Relaxed structures from a DFT study of Al on Au's site paired with one Au vacancy in AuAl2 (Fm-3m)

They can include metastable forms and reference structures, such as a clean host or a free molecule. Learned potentials proposed many of the starting structures, and made any amorphous part.

A periodic cell (Al65Au30), relaxed in r2SCAN:
95
Lattice="0 12.0242 0 0 0 12.0242 12.0242 0 0" pbc="T T T"
Au 3.002 3.007 -0.001
Au 6.031 6.001 -0.001
Au 3.013 9.025 0
Au 9.019 9.014 -0.001
Al 10.493 1.565 1.437
Al 7.671 1.658 1.413
Al 10.443 4.431 1.428
Al 7.577 4.479 1.438
Al 1.498 1.503 1.509
Al 4.47 1.53 1.536
Al 1.502 4.512 1.504
Al 4.506 4.522 1.501
Al 1.497 7.509 1.498
Al 4.517 7.501 1.501
Al 7.515 7.51 1.509
Al 10.524 7.514 1.504
Al 1.489 10.528 1.501
Al 4.494 10.506 1.536
Al 7.542 10.482 1.536
Al 10.535 10.518 1.5
Au 3.004 0 3.013
Au 9.014 0.03 2.965
Au 6.042 3.002 2.966
Au 12.005 3.01 2.987
Au 3.006 6.011 3.004
Au 9.022 5.992 2.987
Au -0.001 9.018 3.005
Au 6.012 9.017 3.013
Al 1.495 1.512 4.504
Al 4.524 1.512 4.506
Al 7.516 1.503 4.506
Al 10.519 1.502 4.507
Al 1.501 4.503 4.501
Al 4.522 4.501 4.493
Al 7.514 4.507 4.507
Al 10.521 4.509 4.509
Al 1.504 7.516 4.505
Al 4.508 7.511 4.51
Al 7.524 7.507 4.505
Al 10.516 7.512 4.501
Al 1.499 10.521 4.51
Al 4.51 10.522 4.521
Al 7.525 10.536 4.506
Al 10.513 10.534 4.492
Au 6.019 0.005 6.011
Au 12.019 0.001 6.011
Au 3.013 3.008 6.011
Au 9.016 3.004 6.011
Au 0 6.012 6.011
Au 6.013 6.007 6.011
Au 3.004 9.017 6.011
Au 9.02 9.025 6.011
Al 1.494 1.512 7.518
Al 4.524 1.512 7.516
Al 7.516 1.503 7.515
Al 10.519 1.502 7.515
Al 1.501 4.503 7.522
Al 4.522 4.501 7.53
Al 7.514 4.507 7.515
Al 10.521 4.509 7.513
Al 1.504 7.516 7.517
Al 4.508 7.512 7.513
Al 7.524 7.507 7.518
Al 10.515 7.512 7.522
Al 1.499 10.521 7.513
Al 4.51 10.522 7.502
Al 7.525 10.535 7.516
Al 10.513 10.534 7.529
Au 3.005 0 9.009
Au 12.004 3.01 9.035
Au 3.006 6.011 9.018
Au 9.022 5.992 9.036
Au -0.001 9.018 9.018
Au 6.012 9.017 9.01
Au 9.015 0.03 9.056
Au 6.042 3.002 9.056
Al 1.498 1.503 10.513
Al 4.469 1.53 10.486
Al 1.502 4.512 10.518
Al 4.506 4.522 10.522
Al 1.497 7.51 10.524
Al 4.516 7.501 10.522
Al 7.515 7.51 10.514
Al 10.524 7.514 10.518
Al 1.49 10.528 10.521
Al 4.493 10.505 10.487
Al 7.543 10.482 10.486
Al 10.535 10.518 10.522
Al 10.492 1.565 10.585
Al 7.672 1.659 10.608
Al 10.442 4.43 10.594
Al 7.577 4.479 10.585
Al 6.057 0.044 12.023
Au 12.014 0.018 12.023
Au 12.002 5.99 12.023

A periodic cell (Al65Au30), relaxed in r2SCAN:
95
Lattice="0 12.0242 0 0 0 12.0242 12.0242 0 0" pbc="T T T"
Al 6.178 0.166 0.167
Al 8.852 2.841 0.168
Al 1.503 1.503 1.49
Al 1.508 4.513 1.498
Al 4.507 4.512 1.487
Al 10.509 4.497 1.508
Al 1.503 7.515 1.499
Al 4.505 7.51 1.498
Al 7.515 7.516 1.49
Al 10.524 7.521 1.498
Al 1.498 10.518 1.498
Al 4.521 10.534 1.508
Al 10.524 10.519 1.487
Al 10.582 1.439 1.563
Al 4.449 1.568 1.563
Al 7.451 4.57 1.563
Al 7.579 10.462 1.563
Au 0.012 3.015 3.005
Au 6.005 3.015 3.017
Au 3.011 6.007 3.003
Au 9.026 6.024 3.005
Au 6.003 9.007 3.005
Au 12.02 9.023 3.003
Au 2.994 12.016 3.004
Au 9.028 12.015 3.016
Al 1.503 1.503 4.513
Al 4.518 1.493 4.508
Al 7.516 1.503 4.472
Al 10.513 1.513 4.509
Al 1.5 4.514 4.512
Al 4.497 4.521 4.523
Al 7.525 4.502 4.509
Al 10.526 4.515 4.516
Al 1.503 7.515 4.506
Al 4.504 7.519 4.512
Al 7.515 7.516 4.513
Al 10.526 7.512 4.512
Al 1.507 10.517 4.512
Al 4.504 10.516 4.516
Al 7.505 10.53 4.508
Al 10.534 10.51 4.523
Au 0.002 0.001 6.008
Au 3.005 3.006 6.008
Au 9.024 3.012 6.013
Au 0 6.012 6.018
Au 6.013 6.014 6.008
Au 3.006 9.018 6.018
Au 9.017 9.018 6.008
Au 6.006 12.019 6.014
Al 1.503 1.504 7.528
Al 4.506 1.505 7.502
Al 7.515 1.504 7.467
Al 10.524 1.502 7.503
Al 1.498 4.504 7.524
Al 4.498 4.52 7.513
Al 7.513 4.513 7.502
Al 10.523 4.512 7.519
Al 1.503 7.516 7.513
Al 4.514 7.521 7.524
Al 7.515 7.516 7.527
Al 10.515 7.511 7.523
Al 1.508 10.527 7.523
Al 4.506 10.519 7.518
Al 7.517 10.519 7.503
Al 10.531 10.512 7.514
Au 3.028 0.003 9.032
Au 6.001 3.017 8.997
Au 12.002 3.004 9.033
Au 3 6.019 9.017
Au 9.015 5.991 9.033
Au 0.005 9.013 9.017
Au 6.014 9.041 9.033
Au 9.028 12.015 8.998
Al 7.515 1.504 10.383
Al 1.503 1.503 10.514
Al 4.514 1.516 10.532
Al 10.516 1.492 10.534
Al 1.495 4.515 10.511
Al 4.497 4.521 10.511
Al 7.503 4.504 10.533
Al 1.503 7.516 10.527
Al 4.503 7.524 10.511
Al 7.515 7.516 10.515
Al 10.527 7.508 10.511
Al 1.511 10.515 10.511
Al 7.527 10.527 10.533
Al 10.532 10.51 10.511
Al 10.471 4.46 10.572
Al 4.558 10.571 10.572
Au 2.994 3.013 12.008
Au 6.006 6.024 12.008
Au 12.01 5.999 12.022
Au 3.02 9.032 12.023
Au 9.024 9.007 12.009
Au 0.012 12.018 12.007

A periodic cell (Al65Au30), relaxed in r2SCAN:
95
Lattice="0 12.0242 0 0 0 12.0242 12.0242 0 0" pbc="T T T"
Au 11.993 0.005 0.028
Au 9.014 9.05 0.029
Al 6.104 0.056 0.09
Al 8.963 2.915 0.09
Al 1.495 1.504 1.497
Al 1.493 4.495 1.514
Al 4.494 4.525 1.497
Al 10.539 4.525 1.516
Al 1.5 7.519 1.507
Al 4.524 7.525 1.514
Al 7.515 7.524 1.497
Al 10.525 7.512 1.501
Al 1.507 10.517 1.501
Al 4.494 10.504 1.517
Al 10.539 10.504 1.537
Al 4.473 1.558 1.554
Al 7.46 4.546 1.554
Au 7.774 1.245 1.697
Al 10.409 1.295 1.693
Al 7.725 10.634 1.693
Au 5.974 3.045 3.036
Au 11.982 2.965 2.997
Au 3.002 6.017 3.008
Au 9.02 6.014 3.005
Au 12.021 9.022 3.02
Au 6.053 9.061 2.997
Au 3.004 12.022 3.005
Al 7.583 1.435 4.353
Al 10.434 10.608 4.409
Al 10.491 1.443 4.505
Al 1.505 1.501 4.51
Al 4.509 1.505 4.522
Al 1.486 4.492 4.496
Al 4.497 4.522 4.523
Al 7.513 4.509 4.522
Al 10.519 4.507 4.511
Al 1.503 7.515 4.515
Al 4.526 7.533 4.496
Al 7.517 7.514 4.51
Al 10.529 7.51 4.514
Al 1.508 10.514 4.514
Al 4.512 10.524 4.511
Al 7.575 10.552 4.505
Au 6.046 0.003 5.975
Au 2.997 3.004 6.014
Au 9.016 2.972 5.974
Au 6.014 6.021 6.013
Au 12.023 6.003 6.013
Au 3.016 9.02 6.013
Au 9.035 9.023 6.003
Au 12.02 12.008 6.003
Al 1.502 1.492 7.519
Al 4.52 1.493 7.49
Al 7.515 1.504 7.477
Al 10.527 1.5 7.506
Al 1.501 4.505 7.52
Al 4.503 4.516 7.508
Al 7.525 4.498 7.49
Al 10.511 4.492 7.501
Al 1.503 7.516 7.513
Al 4.514 7.517 7.52
Al 7.526 7.517 7.519
Al 10.524 7.509 7.523
Al 1.509 10.518 7.523
Al 4.527 10.532 7.501
Al 7.519 10.516 7.506
Al 10.535 10.508 7.515
Au 6.005 3.014 9.002
Au 12.021 3.002 9.019
Au 3.003 6.016 9.014
Au 9.02 5.995 9.031
Au 0.004 9.014 9.025
Au 6.016 9.022 9.019
Au 3.023 12.023 9.031
Au 9.026 12.017 9.004
Al 7.515 1.504 10.412
Al 1.493 1.493 10.534
Al 4.503 1.522 10.522
Al 10.549 1.485 10.501
Al 1.505 4.511 10.513
Al 4.498 4.52 10.513
Al 7.496 4.516 10.522
Al 10.522 4.49 10.536
Al 1.505 7.514 10.524
Al 4.508 7.514 10.513
Al 7.526 7.526 10.534
Al 10.514 7.53 10.532
Al 1.489 10.528 10.532
Al 4.529 10.521 10.536
Al 7.533 10.494 10.501
Al 10.53 10.513 10.515
Au 3 3.01 12.019
Au 6.009 6.019 12.019
Au 12.023 6.008 12.022
Au 3.011 9.02 12.022

A periodic cell (Al65Au30), relaxed in r2SCAN:
95
Lattice="0 12.0242 0 0 0 12.0242 12.0242 0 0" pbc="T T T"
Au 3.042 2.978 0.004
Al 6.248 11.823 0.248
Au 7.595 1.567 1.425
Al 10.579 10.459 1.446
Al 10.503 1.44 1.527
Al 1.52 1.505 1.501
Al 4.573 1.505 1.532
Al 1.515 4.489 1.503
Al 4.488 4.529 1.503
Al 10.56 4.553 1.528
Al 1.503 7.515 1.502
Al 4.518 7.514 1.494
Al 10.514 7.522 1.508
Al 7.516 7.55 1.502
Al 1.505 10.537 1.502
Al 7.464 4.525 1.555
Al 4.446 10.465 1.563
Al 8.77 11.822 2.77
Au 3.001 0.019 3.01
Au 11.994 2.978 2.996
Au 2.995 6.022 3.007
Au 9.022 6.006 3.007
Au 0.012 9.021 3.013
Au 6.004 9.01 3.015
Au 5.931 3.087 3.088
Al 10.453 1.427 4.449
Al 7.487 1.505 4.445
Al 1.492 1.51 4.512
Al 4.483 1.51 4.536
Al 1.488 4.494 4.5
Al 7.516 4.529 4.531
Al 10.523 4.499 4.512
Al 1.494 7.515 4.514
Al 4.498 7.504 4.521
Al 7.525 7.514 4.501
Al 10.527 7.507 4.51
Al 1.508 10.527 4.509
Al 4.508 10.538 4.51
Al 10.483 10.53 4.468
Al 4.467 4.537 4.552
Al 7.456 10.465 4.573
Au 6.008 0.019 6.018
Au 2.988 3.005 6.03
Au 9.014 2.978 5.976
Au -0.001 6.004 6.009
Au 6.011 6.022 6.024
Au 3.01 9.022 6.009
Au 9.03 9.019 6.022
Au 12.006 12.019 5.991
Al 1.501 1.484 7.518
Al 4.506 1.51 7.527
Al 7.518 1.505 7.499
Al 10.526 1.507 7.493
Al 1.5 4.515 7.518
Al 4.519 4.494 7.531
Al 7.516 4.489 7.504
Al 10.515 4.494 7.491
Al 1.504 7.513 7.515
Al 4.504 7.515 7.524
Al 7.516 7.515 7.516
Al 10.532 7.514 7.508
Al 1.502 10.529 7.516
Al 4.51 10.527 7.511
Al 7.517 10.537 7.514
Al 10.526 10.525 7.52
Au 9.024 0.017 9.009
Au 0.011 3.004 9.008
Au 6.022 2.978 9.049
Au 3.01 6.005 9.02
Au 9.023 6.016 9.007
Au 6.005 9.021 9.007
Au 12.023 9.021 9.021
Au 3.028 12.019 9.037
Al 7.492 1.44 10.54
Al 1.526 1.507 10.518
Al 10.565 1.486 10.478
Al 1.528 4.494 10.528
Al 4.506 4.499 10.52
Al 10.567 4.542 10.476
Al 7.491 4.553 10.483
Al 1.511 7.514 10.511
Al 4.509 7.507 10.516
Al 7.51 7.522 10.529
Al 10.535 7.512 10.508
Al 1.499 10.525 10.517
Al 7.573 10.459 10.464
Al 10.524 10.529 10.519
Al 4.57 1.427 10.59
Al 4.551 10.53 10.56
Au 0.01 0.017 12.019
Al 9.038 3.04 12.005
Au 0.012 6.016 12.02
Au 6.011 6.006 12.021
Au 2.997 9.019 12.013
Au 9.027 9.009 12.016
